Relaxed crystal structures

Ba5TbTe3 (P63/mmc), relaxed in r2SCAN:
{"group": "P6_3/mmc", "cell": {"a": 4.999, "c": 42.786}, "sites": [["Ba", "2a", 0, 0, 0], ["Ba", "4e", 0, 0, 0.0994], ["Ba", "4f", "1/3", "2/3", 0.6865], ["Tb", "2b", 0, 0, 0.25], ["Te", "2c", "1/3", "2/3", 0.25], ["Te", "4f", "1/3", "2/3", 0.5497]]}

Ba5TbTe3 (P4/nmm), relaxed in r2SCAN:
{"group": "P4/nmm", "origin": 1, "cell": {"a": 4.94, "c": 36.163}, "sites": [["Tb", "2a", 0, 0, 0], ["Ba", "2c", 0, 0.5, 0.0885], ["Ba", "2c", 0.5, 0, 0.1598], ["Te", "2c", 0.5, 0, 0.2554], ["Ba", "2c", 0, 0.5, 0.2562], ["Te", "2c", 0, 0.5, 0.3526], ["Ba", "2c", 0.5, 0, 0.354], ["Te", "2c", 0.5, 0, 0.4511], ["Ba", "2c", 0, 0.5, 0.4512]]}

Ba5TbTe3 (I4/mmm), relaxed in r2SCAN:
{"group": "I4/mmm", "cell": {"a": 4.985, "c": 209.825}, "sites": [["Tb", "2a", 0, 0, 0], ["Tb", "2b", 0, 0, 0.5], ["Tb", "8g", 0, 0.5, 0.0118], ["Ba", "4e", 0, 0, 0.0269], ["Ba", "4e", 0, 0, 0.4609], ["Ba", "4e", 0, 0, 0.052], ["Ba", "4e", 0, 0, 0.4354], ["Ba", "4e", 0, 0, 0.0774], ["Ba", "4e", 0, 0, 0.4096], ["Ba", "4e", 0, 0, 0.107], ["Te", "4e", 0, 0, 0.3931], ["Te", "4e", 0, 0, 0.1236], ["Ba", "4e", 0, 0, 0.3762], ["Ba", "4e", 0, 0, 0.1406], ["Te", "4e", 0, 0, 0.3595], ["Te", "4e", 0, 0, 0.1574], ["Ba", "4e", 0, 0, 0.3426], ["Ba", "4e", 0, 0, 0.1743], ["Te", "4e", 0, 0, 0.3258], ["Te", "4e", 0, 0, 0.1911], ["Ba", "4e", 0, 0, 0.3089], ["Ba", "4e", 0, 0, 0.2079], ["Te", "4e", 0, 0, 0.2921], ["Te", "4e", 0, 0, 0.2247], ["Ba", "4e", 0, 0, 0.2753], ["Ba", "4e", 0, 0, 0.2416], ["Te", "4e", 0, 0, 0.2584]]}

Ba5TbTe3 (Cm), relaxed in r2SCAN:
{"group": "Cm", "cell": {"a": 8.264, "b": 4.75, "c": 22.751, "beta": 90.27}, "sites": [["Ba", "2a", 0, 0, 0], ["Ba", "2a", 0.0031, 0, 0.5608], ["Ba", "2a", 0.3183, 0, 0.7378], ["Ba", "2a", 0.3361, 0, 0.3733], ["Ba", "2a", 0.6681, 0, 0.1866], ["Tb", "2a", 0.6568, 0, 0.8648], ["Te", "2a", 0.0021, 0, 0.2814], ["Te", "2a", 0.334, 0, 0.094], ["Te", "2a", 0.6701, 0, 0.4689]]}

Ba5TbTe3 (P-1), relaxed in r2SCAN:
{"group": "P-1", "cell": {"a": 9.94, "b": 9.945, "c": 69.525, "alpha": 87.55, "beta": 88.39, "gamma": 89.89}, "sites": [["Ba", "2i", 0.0127, 0.4829, 0.4102], ["Ba", "2i", 0.0515, 0.0195, 0.4065], ["Ba", "2i", 0.0598, 0.5217, 0.3291], ["Ba", "2i", 0.0649, 0.0313, 0.3303], ["Ba", "2i", 0.08, 0.0569, 0.2287], ["Ba", "2i", 0.0802, 0.5569, 0.2285], ["Ba", "2i", 0.1001, 0.0872, 0.1272], ["Ba", "2i", 0.1001, 0.5872, 0.1271], ["Ba", "2i", 0.12, 0.1174, 0.0254], ["Ba", "2i", 0.12, 0.6174, 0.0254], ["Ba", "2i", 0.1399, 0.1477, 0.9237], ["Ba", "2i", 0.1399, 0.6477, 0.9237], ["Ba", "2i", 0.1598, 0.1779, 0.822], ["Ba", "2i", 0.1598, 0.678, 0.822], ["Ba", "2i", 0.1796, 0.2084, 0.7204], ["Ba", "2i", 0.1796, 0.708, 0.7203], ["Ba", "2i", 0.1878, 0.2368, 0.6311], ["Ba", "2i", 0.196, 0.2216, 0.5563], ["Ba", "2i", 0.2049, 0.7327, 0.631], ["Ba", "2i", 0.2515, 0.7895, 0.5572], ["Ba", "2i", 0.2554, 0.7185, 0.4421], ["Ba", "2i", 0.2855, 0.7462, 0.3708], ["Ba", "2i", 0.3079, 0.2865, 0.3698], ["Ba", "2i", 0.316, 0.2708, 0.441], ["Ba", "2i", 0.3204, 0.2915, 0.2793], ["Ba", "2i", 0.3202, 0.7921, 0.2791], ["Ba", "2i", 0.3402, 0.3219, 0.178], ["Ba", "2i", 0.3403, 0.8221, 0.178], ["Ba", "2i", 0.3601, 0.3523, 0.0763], ["Ba", "2i", 0.3601, 0.8523, 0.0763], ["Ba", "2i", 0.38, 0.3826, 0.9746], ["Ba", "2i", 0.38, 0.8826, 0.9746], ["Ba", "2i", 0.3998, 0.4128, 0.8729], ["Ba", "2i", 0.3998, 0.9128, 0.8728], ["Ba", "2i", 0.4195, 0.943, 0.7712], ["Ba", "2i", 0.4196, 0.4431, 0.7714], ["Ba", "2i", 0.434, 0.4774, 0.5906], ["Ba", "2i", 0.4417, 0.4698, 0.6704], ["Ba", "2i", 0.4483, 0.975, 0.6697], ["Ba", "2i", 0.4704, 0.0092, 0.5945], ["Tb", "2i", 0.0554, 0.0895, 0.4708], ["Tb", "2i", 0.0744, 0.5454, 0.5277], ["Tb", "2i", 0.0836, 0.7634, 0.489], ["Tb", "2i", 0.2388, 0.406, 0.4888], ["Tb", "2i", 0.254, 0.0787, 0.5092], ["Tb", "2i", 0.4062, 0.7465, 0.5095], ["Tb", "2i", 0.4356, 0.9602, 0.4709], ["Tb", "2i", 0.4467, 0.4245, 0.5262], ["Te", "2i", 0.0703, 0.0412, 0.2802], ["Te", "2i", 0.0709, 0.542, 0.2796], ["Te", "2i", 0.0901, 0.0719, 0.1783], ["Te", "2i", 0.0902, 0.572, 0.1782], ["Te", "2i", 0.1101, 0.1023, 0.0764], ["Te", "2i", 0.1101, 0.6023, 0.0764], ["Te", "2i", 0.13, 0.1326, 0.9745], ["Te", "2i", 0.13, 0.6326, 0.9745], ["Te", "2i", 0.1499, 0.1629, 0.8726], ["Te", "2i", 0.1499, 0.6629, 0.8726], ["Te", "2i", 0.1699, 0.1933, 0.7705], ["Te", "2i", 0.1699, 0.6934, 0.7704], ["Te", "2i", 0.3302, 0.3065, 0.2293], ["Te", "2i", 0.3303, 0.8069, 0.2293], ["Te", "2i", 0.3501, 0.3371, 0.1273], ["Te", "2i", 0.3501, 0.8371, 0.1273], ["Te", "2i", 0.37, 0.3674, 0.0255], ["Te", "2i", 0.37, 0.8674, 0.0255], ["Te", "2i", 0.3899, 0.3977, 0.9236], ["Te", "2i", 0.3899, 0.8977, 0.9236], ["Te", "2i", 0.4098, 0.4281, 0.8218], ["Te", "2i", 0.4098, 0.928, 0.8217], ["Te", "2i", 0.4303, 0.4582, 0.7201], ["Te", "2i", 0.4297, 0.9586, 0.7197]]}
